Relaxed structures: P63/mmc Ti2AlC(0001) on F-43m BeS(100)

15 cells of Ti2AlC(0001) on 10 of BeS(100), with [25-70] along [02-1]; the film is strained by +0.8% and −3.0% in the plane and +0.7% along its normal. The learned potential PET-MAD placed the film on the substrate, for up to three pairs of terminations. DFT then relaxed up to 6 Å on each side of the interface, with the rest of the substrate held and the rest of the film rigid, and the same atoms of each slab alone.

The interface (30 Al, 80 Be, 30 C, 80 S and 60 Ti atoms), relaxed in r2SCAN+rVV10:
280
Lattice="-3.4399 10.3196 0 -10.3196 -3.4399 0 0 0 44.8" pbc="T T F"
Be -6.879 0.002 6.982
Be 0 0.002 6.982
Be -10.319 3.442 6.982
Be -3.439 3.442 6.982
Be -6.879 6.881 6.982
S -6.879 -1.857 7.147
S -10.322 -1.58 7.146
S -10.319 1.583 7.147
S -3.44 1.583 7.147
S -6.882 1.859 7.146
S -6.879 5.022 7.147
S -10.322 5.299 7.146
S -3.443 5.299 7.146
S -3.439 8.462 7.147
S -6.882 8.739 7.146
Be -8.601 -1.721 8.398
Be -8.599 1.717 8.399
Be -5.161 1.719 8.398
Be -1.719 1.717 8.399
Be -12.039 5.157 8.399
Be -8.601 5.159 8.398
Be -5.159 5.157 8.399
Be -1.721 5.159 8.398
Be -8.599 8.596 8.399
Be -5.161 8.598 8.398
S -8.594 -0.001 9.624
S -5.166 -0.002 9.623
S -1.714 -0.001 9.624
S -12.034 3.439 9.624
S -8.605 3.438 9.623
S -5.154 3.439 9.624
S -1.726 3.438 9.623
S -12.045 6.878 9.623
S -8.594 6.879 9.624
S -5.166 6.878 9.623
Be -10.319 0 10.833
Be -6.88 0 10.841
Be -3.439 0 10.833
Be 0 0 10.841
Be -10.32 3.44 10.841
Be -6.879 3.44 10.833
Be -3.44 3.44 10.841
Be -10.319 6.88 10.833
Be -6.88 6.88 10.841
Be -3.439 6.88 10.833
S -10.32 -1.72 12.036
S -6.88 -1.72 12.036
S -10.32 1.72 12.036
S -6.88 1.72 12.036
S -3.44 1.72 12.036
S -10.32 5.16 12.036
S -6.88 5.16 12.036
S -3.44 5.16 12.036
S -6.88 8.6 12.036
S -3.44 8.6 12.036
Be -8.6 -1.72 13.252
Be -5.16 -1.72 13.252
Be -8.6 1.72 13.252
Be -5.16 1.72 13.252
Be -1.72 1.72 13.252
Be -12.04 5.16 13.252
Be -8.6 5.16 13.252
Be -5.16 5.16 13.252
Be -1.72 5.16 13.252
Be -5.16 8.6 13.252
S -8.6 0 14.469
S -5.16 0 14.469
S -1.72 0 14.469
S -12.04 3.44 14.469
S -8.6 3.44 14.469
S -5.16 3.44 14.469
S -1.72 3.44 14.469
S -12.04 6.88 14.469
S -8.6 6.88 14.469
S -5.16 6.88 14.469
Be -10.32 0 15.685
Be -6.88 0 15.685
Be -3.44 0 15.685
Be 0 0 15.685
Be -10.32 3.44 15.685
Be -6.88 3.44 15.685
Be -3.44 3.44 15.685
Be -10.32 6.88 15.685
Be -6.88 6.88 15.685
Be -3.44 6.88 15.685
S -10.32 -1.72 16.901
S -6.88 -1.72 16.901
S -10.32 1.72 16.901
S -6.88 1.72 16.901
S -3.44 1.72 16.901
S -10.32 5.16 16.901
S -6.88 5.16 16.901
S -3.44 5.16 16.901
S -6.88 8.6 16.901
S -3.44 8.6 16.901
Be -8.6 -1.72 18.117
Be -5.16 -1.72 18.117
Be -8.6 1.72 18.117
Be -5.16 1.72 18.117
Be -1.72 1.72 18.117
Be -12.04 5.16 18.117
Be -8.6 5.16 18.117
Be -5.16 5.16 18.117
Be -1.72 5.16 18.117
Be -5.16 8.6 18.117
S -8.6 0 19.333
S -5.16 0 19.333
S -1.72 0 19.333
S -12.04 3.44 19.333
S -8.6 3.44 19.333
S -5.16 3.44 19.333
S -1.72 3.44 19.333
S -12.04 6.88 19.333
S -8.6 6.88 19.333
S -5.16 6.88 19.333
Be -10.313 -0.034 20.528
Be -6.874 -0.012 20.509
Be -3.446 0.043 20.526
Be -10.324 3.39 20.546
Be -6.892 3.512 20.534
Be -3.437 3.482 20.533
Be -10.304 6.809 20.537
Be -3.438 10.295 20.54
Be -6.898 6.903 20.587
Be -3.439 6.89 20.56
S -6.868 1.781 21.628
S -10.305 -1.758 21.721
S -6.855 -1.791 21.669
S -10.311 1.663 21.743
S -3.42 1.787 21.714
S -6.893 8.662 21.74
S -10.341 5.067 21.827
S -3.446 5.194 21.813
S -3.433 8.59 21.807
S -6.952 5.176 21.914
Be -5.185 1.904 22.837
Be -8.547 -1.848 22.869
Be -5.201 -1.524 22.901
Be -8.512 1.556 22.852
Be -1.697 1.746 22.943
Be -11.999 1.622 23.004
Be -5.193 8.754 22.958
Be -12.051 5.084 23.077
Be -5.16 5.29 23.062
Be -8.794 4.893 23.248
S -8.365 -0.157 23.939
S -5.343 0.246 23.93
S -1.609 0.103 24.195
S -1.804 3.385 24.236
S -11.865 3.269 24.326
S -5.183 3.52 24.301
S -11.941 6.839 24.286
S -5.368 7.127 24.261
S -8.525 2.99 24.354
Be -7.025 4.369 24.489
Be -10.01 6.154 24.561
S -8.627 7.631 24.621
Be -10.131 -0.062 24.741
Be -3.568 0.33 24.713
Be -3.514 6.725 24.726
Ti -8.536 5.254 26.294
Ti -9.948 2.409 26.415
Ti -6.94 2.715 26.421
Ti -3.886 2.842 26.438
Ti -11.536 4.995 26.388
Ti -5.521 5.444 26.367
Ti -9.746 -2.803 26.49
Ti -8.427 -0.119 26.482
Ti -5.254 0.101 26.463
Ti -10.179 7.699 26.494
Ti -7.132 7.971 26.494
Ti -2.363 0.345 26.638
Ti -2.546 5.679 26.559
Ti -4.224 8.139 26.557
Ti -11.301 -0.308 26.651
C -6.789 -0.852 27.548
C -8.391 1.676 27.543
C -5.391 1.895 27.525
C -9.988 4.206 27.491
C -7.009 4.422 27.571
C -4.019 4.63 27.564
C -11.624 6.712 27.607
C -8.618 6.951 27.611
C -5.627 7.141 27.633
C -9.771 -1.093 27.733
C -3.808 -0.648 27.723
C -11.348 1.457 27.677
C -2.438 2.107 27.695
C -2.651 7.415 27.653
C -4.232 9.906 27.671
Ti -6.85 0.918 28.709
Ti -8.467 3.45 28.703
Ti -5.468 3.653 28.716
Ti -10.057 5.933 28.74
Ti -7.084 6.152 28.735
Ti -8.223 -1.858 28.793
Ti -5.268 -1.63 28.793
Ti -9.81 0.705 28.82
Ti -3.91 1.138 28.82
Ti -11.407 3.224 28.768
Ti -2.514 3.886 28.816
Ti -13.021 5.709 28.795
Ti -4.105 6.37 28.802
Ti -5.703 8.895 28.834
Ti -0.889 1.346 28.855
Al -9.652 -2.863 31.053
Al -11.257 -0.34 31.053
Al -8.276 -0.111 31.053
Al -5.295 0.118 31.053
Al -2.314 0.348 31.053
Al -9.881 2.412 31.053
Al -6.9 2.641 31.053
Al -3.919 2.87 31.053
Al -11.486 4.934 31.053
Al -8.505 5.164 31.053
Al -5.524 5.393 31.053
Al -2.543 5.622 31.053
Al -10.111 7.686 31.053
Al -7.129 7.916 31.053
Al -4.148 8.145 31.053
Ti -8.207 -1.863 33.311
Ti -5.226 -1.633 33.311
Ti -9.812 0.66 33.311
Ti -6.831 0.889 33.311
Ti -3.85 1.119 33.311
Ti -0.869 1.348 33.311
Ti -11.418 3.183 33.311
Ti -8.436 3.412 33.311
Ti -5.455 3.641 33.311
Ti -2.474 3.871 33.311
Ti -13.023 5.705 33.311
Ti -10.042 5.935 33.311
Ti -7.06 6.164 33.311
Ti -4.079 6.393 33.311
Ti -5.684 8.916 33.311
C -9.739 -1.096 34.467
C -6.758 -0.866 34.467
C -3.777 -0.637 34.467
C -11.345 1.427 34.467
C -8.363 1.656 34.467
C -5.382 1.885 34.467
C -2.401 2.115 34.467
C -9.969 4.179 34.467
C -6.987 4.408 34.467
C -4.006 4.637 34.467
C -11.574 6.701 34.467
C -8.593 6.931 34.467
C -5.611 7.16 34.467
C -2.63 7.389 34.467
C -4.236 9.912 34.467
Ti -9.669 -2.851 35.635
Ti -11.275 -0.329 35.635
Ti -8.293 -0.099 35.635
Ti -5.312 0.13 35.635
Ti -2.331 0.36 35.635
Ti -9.899 2.423 35.635
Ti -6.918 2.653 35.635
Ti -3.936 2.882 35.635
Ti -11.504 4.946 35.635
Ti -8.523 5.175 35.635
Ti -5.542 5.405 35.635
Ti -2.56 5.634 35.635
Ti -10.128 7.698 35.635
Ti -7.147 7.927 35.635
Ti -4.166 8.157 35.635
Al -8.235 -1.841 37.879
Al -5.254 -1.612 37.879
Al -9.84 0.681 37.879
Al -6.859 0.911 37.879
Al -3.878 1.14 37.879
Al -0.896 1.369 37.879
Al -11.445 3.204 37.879
Al -8.464 3.433 37.879
Al -5.483 3.663 37.879
Al -2.502 3.892 37.879
Al -13.051 5.727 37.879
Al -10.069 5.956 37.879
Al -7.088 6.185 37.879
Al -4.107 6.415 37.879
Al -5.712 8.937 37.879

The strained slab of P63/mmc Ti2AlC(0001) alone (30 Al, 30 C and 60 Ti atoms), relaxed in r2SCAN+rVV10:
120
Lattice="-3.4399 10.3196 0 -10.3196 -3.4399 0 0 0 25.6" pbc="T T F"
Ti -9.716 -2.835 7.097
Ti -11.321 -0.312 7.097
Ti -8.34 -0.083 7.097
Ti -5.359 0.146 7.097
Ti -2.377 0.376 7.097
Ti -9.945 2.439 7.097
Ti -6.964 2.669 7.097
Ti -3.983 2.898 7.097
Ti -11.55 4.962 7.097
Ti -8.569 5.191 7.097
Ti -5.588 5.421 7.097
Ti -2.607 5.65 7.097
Ti -10.174 7.714 7.097
Ti -7.193 7.943 7.097
Ti -4.212 8.173 7.097
C -9.783 -1.081 8.233
C -6.802 -0.852 8.233
C -3.821 -0.623 8.233
C -11.389 1.441 8.233
C -8.407 1.671 8.233
C -5.426 1.9 8.233
C -2.445 2.129 8.233
C -10.013 4.193 8.233
C -7.031 4.423 8.233
C -4.05 4.652 8.233
C -11.618 6.716 8.233
C -8.637 6.945 8.233
C -5.655 7.175 8.233
C -2.674 7.404 8.233
C -4.279 9.926 8.233
Ti -8.248 -1.849 9.409
Ti -5.267 -1.619 9.409
Ti -9.853 0.674 9.409
Ti -6.872 0.903 9.409
Ti -3.891 1.133 9.409
Ti -0.91 1.362 9.409
Ti -11.459 3.196 9.409
Ti -8.477 3.426 9.409
Ti -5.496 3.655 9.409
Ti -2.515 3.884 9.409
Ti -13.064 5.719 9.409
Ti -10.083 5.948 9.409
Ti -7.102 6.178 9.409
Ti -4.12 6.407 9.409
Ti -5.726 8.93 9.409
Al -9.671 -2.858 11.682
Al -11.276 -0.335 11.682
Al -8.295 -0.106 11.682
Al -5.314 0.123 11.682
Al -2.333 0.353 11.682
Al -9.9 2.417 11.682
Al -6.919 2.646 11.682
Al -3.938 2.875 11.682
Al -11.506 4.939 11.682
Al -8.524 5.169 11.682
Al -5.543 5.398 11.682
Al -2.562 5.627 11.682
Al -10.13 7.691 11.682
Al -7.149 7.92 11.682
Al -4.167 8.15 11.682
Ti -8.226 -1.858 13.94
Ti -5.245 -1.628 13.94
Ti -9.832 0.665 13.94
Ti -6.85 0.894 13.94
Ti -3.869 1.123 13.94
Ti -0.888 1.353 13.94
Ti -11.437 3.188 13.94
Ti -8.456 3.417 13.94
Ti -5.474 3.646 13.94
Ti -2.493 3.876 13.94
Ti -13.042 5.71 13.94
Ti -10.061 5.939 13.94
Ti -7.08 6.169 13.94
Ti -4.098 6.398 13.94
Ti -5.704 8.921 13.94
C -9.758 -1.091 15.096
C -6.777 -0.862 15.096
C -3.796 -0.632 15.096
C -11.364 1.432 15.096
C -8.383 1.661 15.096
C -5.401 1.89 15.096
C -2.42 2.12 15.096
C -9.988 4.184 15.096
C -7.007 4.413 15.096
C -4.025 4.642 15.096
C -11.593 6.706 15.096
C -8.612 6.936 15.096
C -5.631 7.165 15.096
C -2.649 7.394 15.096
C -4.255 9.917 15.096
Ti -9.689 -2.846 16.264
Ti -11.294 -0.324 16.264
Ti -8.313 -0.094 16.264
Ti -5.331 0.135 16.264
Ti -2.35 0.364 16.264
Ti -9.918 2.428 16.264
Ti -6.937 2.658 16.264
Ti -3.955 2.887 16.264
Ti -11.523 4.951 16.264
Ti -8.542 5.18 16.264
Ti -5.561 5.41 16.264
Ti -2.58 5.639 16.264
Ti -10.147 7.703 16.264
Ti -7.166 7.932 16.264
Ti -4.185 8.161 16.264
Al -8.254 -1.836 18.509
Al -5.273 -1.607 18.509
Al -9.859 0.686 18.509
Al -6.878 0.916 18.509
Al -3.897 1.145 18.509
Al -0.916 1.374 18.509
Al -11.464 3.209 18.509
Al -8.483 3.438 18.509
Al -5.502 3.668 18.509
Al -2.521 3.897 18.509
Al -13.07 5.731 18.509
Al -10.089 5.961 18.509
Al -7.107 6.19 18.509
Al -4.126 6.42 18.509
Al -5.731 8.942 18.509

The interface (30 Al, 80 Be, 30 C, 80 S and 60 Ti atoms), relaxed in r2SCAN+rVV10:
280
Lattice="-3.4399 10.3196 0 -10.3196 -3.4399 0 0 0 46.08" pbc="T T F"
S -6.883 -1.716 6.844
S -10.322 1.724 6.844
S -3.443 1.724 6.844
S -6.883 5.164 6.844
S -3.443 8.604 6.844
Be -8.174 -1.722 8.268
Be -5.594 -1.722 8.269
Be -11.614 1.718 8.268
Be -9.034 1.718 8.269
Be -4.734 1.718 8.268
Be -2.154 1.718 8.269
Be -12.473 5.158 8.269
Be -8.174 5.158 8.268
Be -5.594 5.158 8.269
Be -4.734 8.598 8.268
S -8.6 -0.002 9.36
S -5.164 -0.002 9.362
S -1.72 -0.002 9.36
S -12.04 3.438 9.36
S -8.604 3.438 9.362
S -5.16 3.438 9.36
S -1.725 3.438 9.362
S -12.044 6.878 9.362
S -8.6 6.878 9.36
S -5.164 6.878 9.362
Be -10.322 -3.418 10.587
Be -10.322 -0.024 10.583
Be -6.882 0.022 10.587
Be -3.442 -0.024 10.583
Be -6.882 3.416 10.583
Be -10.322 3.462 10.587
Be -3.442 3.462 10.587
Be -10.322 6.855 10.583
Be -6.882 6.901 10.587
Be -3.442 6.855 10.583
S -10.319 -1.719 11.803
S -6.879 -1.723 11.78
S -10.319 1.717 11.78
S -6.88 1.721 11.803
S -3.44 1.717 11.78
S -10.319 5.161 11.803
S -6.879 5.157 11.78
S -3.44 5.16 11.803
S -6.88 8.6 11.803
S -3.44 8.597 11.78
Be -8.6 -1.72 13
Be -5.16 -1.72 13
Be -8.6 1.72 13
Be -5.16 1.72 13
Be -1.72 1.72 13
Be -12.04 5.16 13
Be -8.6 5.16 13
Be -5.16 5.16 13
Be -1.72 5.16 13
Be -5.16 8.6 13
S -8.6 0 14.216
S -5.16 0 14.216
S -1.72 0 14.216
S -12.04 3.44 14.216
S -8.6 3.44 14.216
S -5.16 3.44 14.216
S -1.72 3.44 14.216
S -12.04 6.88 14.216
S -8.6 6.88 14.216
S -5.16 6.88 14.216
Be -10.32 0 15.432
Be -6.88 0 15.432
Be -3.44 0 15.432
Be 0 0 15.432
Be -10.32 3.44 15.432
Be -6.88 3.44 15.432
Be -3.44 3.44 15.432
Be -10.32 6.88 15.432
Be -6.88 6.88 15.432
Be -3.44 6.88 15.432
S -10.32 -1.72 16.649
S -6.88 -1.72 16.649
S -10.32 1.72 16.649
S -6.88 1.72 16.649
S -3.44 1.72 16.649
S -10.32 5.16 16.649
S -6.88 5.16 16.649
S -3.44 5.16 16.649
S -6.88 8.6 16.649
S -3.44 8.6 16.649
Be -8.6 -1.72 17.865
Be -5.16 -1.72 17.865
Be -8.6 1.72 17.865
Be -5.16 1.72 17.865
Be -1.72 1.72 17.865
Be -12.04 5.16 17.865
Be -8.6 5.16 17.865
Be -5.16 5.16 17.865
Be -1.72 5.16 17.865
Be -5.16 8.6 17.865
S -8.6 0 19.081
S -5.16 0 19.081
S -1.72 0 19.081
S -12.04 3.44 19.081
S -8.6 3.44 19.081
S -5.16 3.44 19.081
S -1.72 3.44 19.081
S -12.04 6.88 19.081
S -8.6 6.88 19.081
S -5.16 6.88 19.081
Be -10.32 0 20.297
Be -6.88 0 20.297
Be -3.44 0 20.297
Be 0 0 20.297
Be -10.32 3.44 20.297
Be -6.88 3.44 20.297
Be -3.44 3.44 20.297
Be -10.32 6.88 20.297
Be -6.88 6.88 20.297
Be -3.44 6.88 20.297
S -10.314 -1.745 21.435
S -6.823 -1.739 21.484
S -10.343 1.741 21.501
S -3.48 1.7 21.498
S -6.866 1.752 21.471
S -10.345 5.168 21.55
S -6.887 5.161 21.549
S -3.489 5.17 21.517
S -6.812 8.598 21.533
S -3.429 8.598 21.561
Be -8.593 -1.77 22.591
Be -1.706 1.615 22.602
Be -8.577 1.816 22.637
Be -5.214 1.733 22.748
Be -1.777 5.213 22.693
Be -8.516 8.602 22.715
Be -12.05 5.174 22.823
Be -8.627 5.183 22.759
Be -5.176 5.15 22.812
Be -5.116 8.576 22.837
S -8.497 0.005 23.63
S -1.8 3.349 23.687
S -5.149 0.005 23.923
S -1.649 0.057 24.023
S -12.06 3.422 24.049
S -8.649 3.453 23.982
S -8.56 6.919 23.959
S -12.078 7 24.003
S -5.244 3.405 24.064
S -5.115 6.826 24.097
Be -10.297 -0.016 24.46
Be -6.913 -0.3 25.036
Be -3.424 0.242 25.148
Be -3.444 3.062 25.058
Be -10.294 7.206 25.111
Be -10.327 3.442 25.281
Be -7.061 3.396 25.337
Be -6.883 6.805 25.272
Be -10.279 -3.245 25.415
Be -3.389 6.763 25.426
S -7.169 1.395 26.131
S -10.302 5.407 26.136
S -9.98 -0.689 26.213
S -2.795 4.612 26.189
S -7.005 8.722 26.158
Ti -5.391 -1.722 27.846
Ti -8.145 -0.332 27.798
Ti -10.959 1.028 27.797
Ti -8.386 2.634 27.831
Ti -8.545 5.572 27.828
Ti -11.359 6.942 27.817
Ti -10.694 -2.028 27.933
Ti -2.889 -0.116 27.941
Ti -5.58 1.282 27.898
Ti -3.147 2.874 27.911
Ti -11.138 3.986 27.88
Ti -5.884 4.291 27.859
Ti -6.087 7.241 27.921
Ti -3.573 8.817 27.89
Ti -3.359 5.907 28.002
C -9.154 1.093 28.942
C -9.602 7.046 28.938
C -8.918 -1.888 28.964
C -6.382 -0.272 28.966
C -11.908 2.464 29.036
C -6.62 2.711 28.989
C -1.367 2.939 28.997
C -9.379 4.085 28.984
C -12.132 5.453 28.987
C -6.834 5.683 29.038
C -1.14 -0.086 29.064
C -3.858 1.329 29.067
C -4.115 4.317 29.062
C -4.355 7.328 29.094
C -7.098 8.666 29.099
Ti -7.172 -1.818 30.126
Ti -9.909 -0.43 30.142
Ti -7.403 1.164 30.144
Ti -4.661 -0.206 30.193
Ti -2.111 1.408 30.204
Ti -10.136 2.53 30.151
Ti -4.885 2.776 30.195
Ti -7.628 4.138 30.168
Ti -2.338 4.376 30.204
Ti -10.368 5.531 30.152
Ti -5.11 5.756 30.215
Ti -13.109 6.903 30.177
Ti -7.88 7.112 30.173
Ti -2.563 7.389 30.21
Ti -5.34 8.74 30.232
Al -10.698 -1.994 32.448
Al -5.424 -1.765 32.448
Al -8.176 -0.389 32.448
Al -2.901 -0.16 32.448
Al -10.928 0.987 32.448
Al -5.653 1.216 32.448
Al -8.405 2.592 32.448
Al -3.131 2.821 32.448
Al -11.157 3.968 32.448
Al -5.882 4.197 32.448
Al -8.634 5.573 32.448
Al -3.36 5.803 32.448
Al -11.386 6.949 32.448
Al -6.112 7.179 32.448
Al -3.589 8.784 32.448
Ti -7.176 -1.834 34.706
Ti -9.928 -0.458 34.706
Ti -4.653 -0.229 34.706
Ti -7.405 1.147 34.706
Ti -2.13 1.377 34.706
Ti -10.157 2.523 34.706
Ti -4.882 2.752 34.706
Ti -7.634 4.128 34.706
Ti -2.36 4.358 34.706
Ti -10.386 5.504 34.706
Ti -5.112 5.734 34.706
Ti -13.138 6.88 34.706
Ti -7.864 7.11 34.706
Ti -2.589 7.339 34.706
Ti -5.341 8.715 34.706
C -8.931 -1.907 35.861
C -6.409 -0.302 35.861
C -1.134 -0.072 35.861
C -9.161 1.074 35.861
C -3.886 1.304 35.861
C -11.913 2.45 35.861
C -6.638 2.68 35.861
C -1.363 2.909 35.861
C -9.39 4.056 35.861
C -4.115 4.285 35.861
C -12.142 5.432 35.861
C -6.867 5.661 35.861
C -9.619 7.037 35.861
C -4.345 7.266 35.861
C -7.097 8.642 35.861
Ti -10.687 -1.977 37.029
Ti -5.412 -1.748 37.029
Ti -8.164 -0.372 37.029
Ti -2.89 -0.142 37.029
Ti -10.916 1.004 37.029
Ti -5.642 1.234 37.029
Ti -8.393 2.61 37.029
Ti -3.119 2.839 37.029
Ti -11.145 3.986 37.029
Ti -5.871 4.215 37.029
Ti -8.623 5.591 37.029
Ti -3.348 5.82 37.029
Ti -11.375 6.967 37.029
Ti -6.1 7.196 37.029
Ti -3.578 8.801 37.029
Al -7.154 -1.806 39.274
Al -9.906 -0.43 39.274
Al -4.631 -0.201 39.274
Al -7.383 1.175 39.274
Al -2.109 1.404 39.274
Al -10.135 2.551 39.274
Al -4.861 2.78 39.274
Al -7.613 4.156 39.274
Al -2.338 4.386 39.274
Al -10.365 5.532 39.274
Al -5.09 5.762 39.274
Al -13.117 6.908 39.274
Al -7.842 7.138 39.274
Al -2.568 7.367 39.274
Al -5.319 8.743 39.274
